Relaxed point defects in FeCo3Ti2Sn2 (Pn-3m)

Each is one defect in a periodic cell, named by the atoms that it adds and removes. Nearby atoms may have rearranged, and its site needn't be the most stable one. Unless it was free, the lattice is the bulk crystal's, which may come from another functional.

One Fe vacancy (Co24Fe7Sn16Ti16, net moment 22.3 μB), relaxed in r2SCAN:
63
Lattice="6.0664 -6.0664 -6.0664 6.0664 6.0664 -6.0664 6.0664 6.0664 6.0664" pbc="T T T"
Co 9.106 0.003 -9.106
Ti 7.604 -1.552 -7.604
Sn 7.585 1.514 -7.585
Ti 10.595 1.537 -7.618
Co 6.066 -2.999 -6.066
Fe 6.066 0 -6.066
Co 9.1 0 -6.066
Co 6.066 2.999 -6.066
Co 9.093 3.04 -6.064
Co 12.133 3.033 -6.066
Sn 4.606 -4.606 -4.606
Sn 10.615 1.518 -4.552
Ti 4.551 4.551 -4.551
Sn 7.527 4.606 -4.606
Ti 4.529 -1.552 -4.529
Sn 7.585 -1.514 -4.548
Sn 4.548 1.514 -4.548
Ti 7.604 1.552 -4.529
Ti 10.581 4.529 -4.529
Sn 13.647 4.548 -4.548
Fe 3.039 -3.039 -3.039
Co 6.064 -3.04 -3.04
Co 3.026 0.003 -3.026
Co 6.066 0 -3.033
Co 9.106 -0.003 -3.026
Fe 3.028 3.028 -3.028
Co 6.069 3.04 -3.04
Fe 9.094 3.039 -3.039
Co 12.135 3.026 -3.026
Co 6.066 6.066 -2.999
Co 9.093 6.064 -3.04
Co 12.133 6.066 -3.033
Ti 7.604 4.529 -1.552
Ti 1.516 -1.516 -1.516
Sn 4.552 -1.518 -1.518
Ti 7.618 -1.537 -1.537
Sn 1.46 1.46 -1.46
Ti 4.515 1.537 -1.537
Sn 7.58 1.518 -1.518
Ti 10.617 1.516 -1.516
Sn 4.548 4.548 -1.514
Sn 10.615 4.552 -1.518
Sn 7.585 7.585 -1.514
Ti 10.595 7.618 -1.537
Co 3.068 0 0
Fe 6.066 0 0
Co 9.065 0 0
Co 3.026 3.026 -0.003
Co 6.066 3.033 0
Co 9.106 3.026 0.003
Fe 6.066 6.066 0
Co 9.1 6.066 0
Co 9.106 9.106 -0.003
Ti 1.516 1.516 1.516
Sn 4.552 1.518 1.518
Ti 7.618 1.537 1.537
Sn 7.585 4.548 1.514
Ti 4.529 4.529 1.552
Ti 7.604 7.604 1.552
Fe 3.039 3.039 3.039
Co 6.064 3.04 3.04
Co 6.066 6.066 2.999
Sn 4.606 4.606 4.606
